Relaxed structures from a DFT study of a Ge dangling bond (backed by two Si and one Ge) near the interface of SiO2 on relaxed Si0.25Ge0.75(001)

They can include metastable forms and reference structures, such as a clean host or a free molecule. Learned potentials proposed many of the starting structures, and made any amorphous part.

A reaction's end (Ge70H5O72Si66, net moment 1 μB), relaxed in HSE06:
213
Lattice="11.2212 0 0 0 11.2212 0 0.0683 0.5976 30.4881" pbc="T T T"
O 10.58 5.559 0.119
O 11.145 0.312 0.371
Ge 6.684 1.17 0.499
Ge 1.678 7.417 0.49
O 5.383 9.295 0.464
O 3.59 11.117 0.455
Si 4.804 4.827 0.729
Si 6.689 6.38 0.744
Si 0.978 1.483 0.81
Si 10.092 10.368 0.833
Si 9.639 4.494 0.903
Si 5.889 8.372 1.722
Si 2.77 0.379 1.821
Ge 5.68 2.933 1.927
Ge 2.914 5.817 1.882
Ge 8.35 0.187 2.033
Ge 0.111 8.642 1.966
Ge 11.062 3.036 2.112
Ge 8.321 5.753 2.338
Ge 4.18 1.609 3.331
Ge 1.466 4.406 3.338
Ge 4.305 7.269 3.289
Ge 7.056 9.819 3.326
Ge 1.591 10.03 3.317
Ge 9.872 7.277 3.429
Ge 9.716 1.596 3.519
Ge 7.018 4.188 3.591
Ge 0.045 0.138 4.746
Si 2.924 8.629 4.747
Ge 5.594 11.308 4.686
Si 2.838 3.009 4.76
Ge 5.577 5.748 4.788
Ge 0.04 5.786 4.78
Si 8.486 8.615 4.83
Si 8.446 2.941 4.992
Ge 1.445 1.597 6.133
Ge 1.483 7.228 6.124
Ge 7.07 7.168 6.143
Ge 7.003 1.487 6.189
Si 4.184 4.367 6.173
Si 9.868 4.383 6.202
Si 4.239 9.978 6.157
Si 9.865 9.984 6.171
Ge 2.854 0.161 7.544
Ge 5.642 8.597 7.537
Ge 0.037 2.987 7.566
Ge 5.597 2.964 7.55
Ge 2.83 5.777 7.562
Ge 8.468 5.767 7.577
Ge 0.037 8.599 7.559
Ge 8.472 11.347 7.58
Ge 4.212 1.583 9.01
Ge 9.849 1.581 8.99
Ge 7.059 4.336 8.982
Ge 1.447 4.364 9.002
Ge 4.232 7.202 8.974
Ge 9.839 7.201 9.004
Ge 1.462 9.977 8.999
Ge 7.061 9.953 8.997
Si 2.851 3 10.397
Si 8.478 2.974 10.379
Ge 11.224 5.744 10.4
Ge 5.619 5.757 10.373
Si 2.866 8.59 10.389
Si 8.442 8.59 10.392
Ge 0.034 11.382 10.411
Ge 5.646 11.379 10.399
Si 9.814 9.968 11.731
Ge 1.472 1.615 11.798
Ge 7.09 1.602 11.782
Si 9.829 4.332 11.772
Si 4.218 4.373 11.76
Ge 1.46 7.162 11.753
Ge 7.037 7.184 11.769
Si 4.246 9.966 11.753
Ge 5.661 3.058 13.147
Ge 8.435 5.725 13.139
Ge 11.189 8.554 13.077
Ge 11.249 3.016 13.213
Ge 2.835 5.722 13.199
Ge 5.593 8.577 13.188
Ge 2.917 11.389 13.15
Ge 8.492 11.368 13.175
Ge 1.399 9.96 14.415
Ge 9.843 7.1 14.544
Ge 4.349 1.614 14.572
Ge 9.851 1.602 14.625
Ge 4.146 7.191 14.636
Ge 7.095 9.925 14.574
Ge 1.456 4.351 14.723
Ge 7.011 4.459 14.67
Si 8.516 8.531 15.929
Si 2.667 8.601 15.917
Ge 0.093 11.354 15.941
Si 2.894 2.881 16.033
Si 8.441 3.014 15.979
Ge 5.768 11.378 15.989
Ge 11.253 5.831 16.132
Ge 5.587 5.921 16.13
Ge 3.777 10.383 17.018
Si 2.051 0.873 17.11
Si 10.315 9.524 17.099
Si 7.226 1.56 17.342
Si 0.835 7.852 17.258
Si 4.287 4.298 17.364
Si 7.063 7.4 17.429
Ge 9.898 4.237 17.458
O 8.421 0.913 18.294
O 7.73 6.313 18.425
O 6.481 8.565 18.445
Si 5.552 2.668 18.535
O 3.342 5.103 18.481
H 3.973 10.027 18.489
O 9.891 9.955 18.634
O 1.867 0.826 18.769
O 1.008 7.732 18.909
O 4.377 1.598 18.957
Si 8.875 5.512 19.229
Si 9.008 11.086 19.376
O 0.93 5.242 19.596
Si 2.941 1.601 19.701
Si 2.416 4.648 19.729
O 2.317 3.068 19.808
O 9.958 6.589 19.787
O 6.199 3.186 19.924
Si 6.645 9.168 19.942
Si 0.337 6.702 19.963
O 7.707 10.377 20.031
O 9.963 0.607 20.474
O 8.149 4.818 20.507
O 5.204 9.705 20.478
H 10.903 3.171 20.954
Si 6.704 4.268 20.988
O 7.13 8.02 20.994
O 2.997 5.142 21.139
O 5.589 5.435 21.06
O 3.181 1.025 21.174
O 3.975 7.527 21.272
O 0.681 7.118 21.48
H 10.857 3.45 21.642
Si 4.226 5.993 21.704
Si 4.418 9.013 21.723
Si 10.562 11.469 21.946
O 3.126 9.855 22.18
O 10.094 9.945 22.169
O 0.95 11.486 22.183
O 6.851 3.498 22.386
Si 2.557 11.368 22.364
Si 6.927 8.019 22.603
O 5.532 8.815 22.908
O 9.883 1.21 23.044
Si 0.5 6.881 23.063
O 6.894 6.51 23.163
O 4.203 5.84 23.311
O 11.029 5.46 23.389
O 8.138 8.72 23.354
Si 9.669 9.139 23.486
O 10.72 7.959 23.696
O 3.099 0.659 23.801
O 1.914 6.997 23.82
Si 6.565 3.062 23.907
O 5.199 2.225 24.053
Si 9.326 1.944 24.365
O 7.72 2.037 24.365
O 9.894 3.432 24.378
Si 3.202 6.309 24.493
Si 10.139 4.98 24.65
Si 7.167 5.932 24.653
O 6.541 4.438 24.781
O 8.765 5.81 24.82
O 9.694 10.04 24.787
Si 4.086 1.385 24.864
O 2.805 5.016 25.356
O 3.935 7.39 25.439
O 9.785 1.193 25.723
O 3.203 2.447 25.689
O 6.53 6.995 25.708
O 4.754 11.582 25.943
O 10.963 5.162 26.017
Si 10.224 10.89 26.007
O 0.616 10.781 26.121
Si 3.224 3.878 26.41
Si 5.192 7.597 26.435
O 5.22 9.162 26.863
O 4.654 4.192 27.086
Si 4.51 10.587 27.213
O 9.583 10.275 27.359
O 2.905 10.438 27.376
Si 1.423 11.028 27.505
O 2.185 3.841 27.619
Si 10.728 5.082 27.603
O 1.325 1.379 27.813
O 5.011 6.716 27.78
O 9.228 5.586 27.962
O 10.943 3.559 28.15
Si 5.239 5.172 28.222
O 6.8 4.766 28.348
O 0.58 6.093 28.285
Si 1.176 2.868 28.388
Si 10.304 9.746 28.703
O 0.639 10.227 28.673
O 5.041 11.163 28.652
O 10.348 8.152 28.887
Si 8.07 5.436 29.076
Si 0.182 7.076 29.513
H 7.44 2.319 29.742
O 4.523 4.992 29.659
O 7.534 6.832 29.749
O 1.559 2.838 29.948
O 9.503 10.391 29.941
O 8.669 4.482 30.26
Si 5.107 11.334 30.288
H 2.75 9.032 30.438

A reaction's end (Ge70H5O72Si66, net moment 1 μB), relaxed in HSE06:
213
Lattice="11.2212 0 0 0 11.2212 0 0.0683 0.5976 30.4881" pbc="T T T"
O 10.579 5.568 0.128
O 11.146 0.315 0.369
Ge 6.683 1.173 0.499
Ge 1.68 7.423 0.497
O 5.385 9.296 0.463
O 3.591 11.117 0.455
Si 4.807 4.829 0.726
Si 6.691 6.381 0.744
Si 0.979 1.485 0.809
Si 10.093 10.37 0.83
Si 9.641 4.497 0.908
Si 5.89 8.373 1.722
Si 2.771 0.381 1.82
Ge 5.678 2.936 1.928
Ge 2.916 5.818 1.883
Ge 8.35 0.189 2.031
Ge 0.109 8.646 1.97
Ge 11.065 3.038 2.114
Ge 8.32 5.754 2.342
Ge 4.178 1.611 3.332
Ge 1.466 4.41 3.339
Ge 4.306 7.272 3.29
Ge 7.056 9.823 3.326
Ge 1.59 10.035 3.319
Ge 9.87 7.281 3.432
Ge 9.715 1.599 3.519
Ge 7.015 4.191 3.593
Ge 0.043 0.142 4.748
Si 2.924 8.632 4.748
Ge 5.593 11.31 4.687
Si 2.836 3.013 4.762
Ge 0.038 5.789 4.782
Ge 5.575 5.752 4.792
Si 8.484 8.62 4.832
Si 8.444 2.944 4.992
Ge 1.44 1.604 6.136
Ge 1.48 7.232 6.125
Ge 7.067 7.174 6.146
Ge 7.001 1.492 6.19
Si 4.181 4.371 6.175
Si 9.864 4.388 6.204
Si 4.238 9.98 6.159
Si 9.863 9.989 6.173
Ge 2.851 0.165 7.542
Ge 5.639 8.6 7.544
Ge 0.031 2.993 7.572
Ge 5.594 2.968 7.552
Ge 2.826 5.78 7.564
Ge 8.464 5.772 7.58
Ge 0.034 8.603 7.561
Ge 8.469 11.352 7.582
Ge 4.207 1.587 9.009
Ge 9.842 1.586 8.996
Ge 7.053 4.342 8.985
Ge 1.439 4.372 9.006
Ge 4.227 7.202 8.98
Ge 9.835 7.207 9.006
Ge 1.461 9.983 8.998
Ge 7.06 9.96 9.002
Si 2.845 3.004 10.394
Si 8.469 2.981 10.385
Ge 5.612 5.757 10.382
Ge 11.217 5.753 10.406
Si 2.861 8.596 10.39
Si 8.442 8.599 10.399
Ge 0.032 11.386 10.411
Ge 5.64 11.386 10.4
Si 9.817 9.977 11.739
Ge 1.469 1.621 11.796
Ge 7.074 1.616 11.786
Si 9.821 4.339 11.777
Si 4.204 4.37 11.766
Ge 1.449 7.177 11.758
Ge 7.031 7.193 11.769
Si 4.244 9.968 11.753
Ge 8.424 5.737 13.141
Ge 11.191 8.57 13.1
Ge 2.917 11.394 13.143
Ge 11.246 3.019 13.212
Ge 5.631 3.051 13.167
Ge 2.823 5.733 13.195
Ge 5.59 8.583 13.194
Ge 8.487 11.386 13.166
Ge 1.426 9.974 14.431
Ge 9.835 7.109 14.548
Ge 4.333 1.581 14.599
Ge 9.848 1.606 14.624
Ge 4.138 7.197 14.64
Ge 7.106 9.932 14.567
Ge 1.446 4.362 14.72
Ge 6.978 4.477 14.662
Si 8.418 3.045 15.944
Si 8.511 8.537 15.939
Si 2.662 8.604 15.94
Ge 0.086 11.325 15.924
Si 2.894 2.886 16.014
Ge 5.791 11.375 16.005
Ge 11.228 5.838 16.127
Ge 5.574 5.941 16.154
Si 10.308 9.516 17.125
Ge 3.922 10.238 17.079
Si 1.506 1.417 17.315
Si 7.256 1.575 17.318
Si 0.834 7.833 17.27
Si 4.275 4.293 17.364
Ge 9.746 4.351 17.464
Si 7.026 7.466 17.454
H 0.543 2.348 17.919
H 10.663 3.348 18.139
O 8.447 0.929 18.277
O 6.465 8.671 18.44
Si 5.622 2.708 18.514
O 3.307 5.049 18.495
O 7.653 6.443 18.536
H 4.078 9.906 18.553
O 2.139 0.658 18.671
O 9.88 9.96 18.656
O 1.071 7.649 18.904
O 4.535 1.601 19.035
Si 8.828 5.614 19.252
Si 9.009 11.112 19.382
Si 3.069 1.518 19.686
Si 2.408 4.554 19.747
O 0.916 5.153 19.66
O 2.351 2.958 19.785
O 6.337 3.29 19.84
O 9.989 6.628 19.768
Si 0.368 6.651 19.968
Si 6.638 9.219 19.959
O 7.696 10.435 20.054
O 9.983 0.635 20.465
O 5.19 9.712 20.52
O 8.186 4.925 20.58
Si 6.741 4.32 20.99
O 7.136 8.055 20.987
O 3.019 5.053 21.146
O 5.592 5.451 21.062
O 3.247 0.94 21.164
O 3.941 7.501 21.253
O 0.718 7.085 21.478
Si 4.211 5.97 21.697
Si 4.397 8.976 21.737
Si 10.583 11.488 21.936
O 3.107 9.807 22.22
O 10.093 9.973 22.163
O 0.974 11.492 22.158
O 6.84 3.49 22.358
Si 2.575 11.338 22.367
Si 6.931 8.014 22.596
O 5.513 8.758 22.916
O 9.932 1.252 23.03
O 6.933 6.501 23.146
Si 0.505 6.871 23.058
O 4.195 5.846 23.306
O 8.128 8.745 23.344
O 11.036 5.451 23.392
Si 9.667 9.146 23.467
O 10.706 7.953 23.651
O 3.11 0.653 23.797
O 1.906 7.001 23.837
Si 6.576 3.056 23.884
O 5.211 2.22 24.047
O 7.735 2.029 24.325
Si 9.342 1.95 24.358
O 9.896 3.439 24.417
Si 3.2 6.311 24.496
Si 7.183 5.929 24.644
Si 10.151 4.988 24.661
O 6.562 4.432 24.76
O 8.778 5.82 24.834
O 9.712 10.028 24.78
Si 4.097 1.382 24.859
O 2.812 5.013 25.356
O 3.935 7.389 25.442
O 9.782 1.182 25.711
O 3.215 2.446 25.682
O 6.529 6.993 25.689
O 4.764 11.581 25.94
O 10.981 5.184 26.023
Si 10.231 10.883 26.001
O 0.623 10.784 26.117
Si 3.236 3.876 26.408
Si 5.199 7.596 26.428
O 5.229 9.162 26.857
O 4.667 4.194 27.08
Si 4.517 10.585 27.21
O 9.59 10.269 27.353
O 2.912 10.436 27.37
Si 1.431 11.028 27.501
O 2.201 3.837 27.62
Si 10.741 5.088 27.607
O 1.336 1.379 27.811
O 5.028 6.716 27.775
O 9.239 5.588 27.967
O 10.954 3.56 28.141
Si 5.251 5.172 28.218
O 6.811 4.765 28.346
O 0.592 6.09 28.301
Si 1.186 2.868 28.386
Si 10.311 9.746 28.7
O 0.646 10.228 28.669
O 5.044 11.16 28.651
O 10.355 8.152 28.886
Si 8.079 5.437 29.077
Si 0.187 7.079 29.521
H 7.439 2.323 29.743
O 4.532 4.994 29.654
O 7.539 6.832 29.75
O 1.562 2.839 29.947
O 9.508 10.392 29.936
O 8.675 4.483 30.262
Si 5.108 11.334 30.287
H 2.751 9.039 30.446
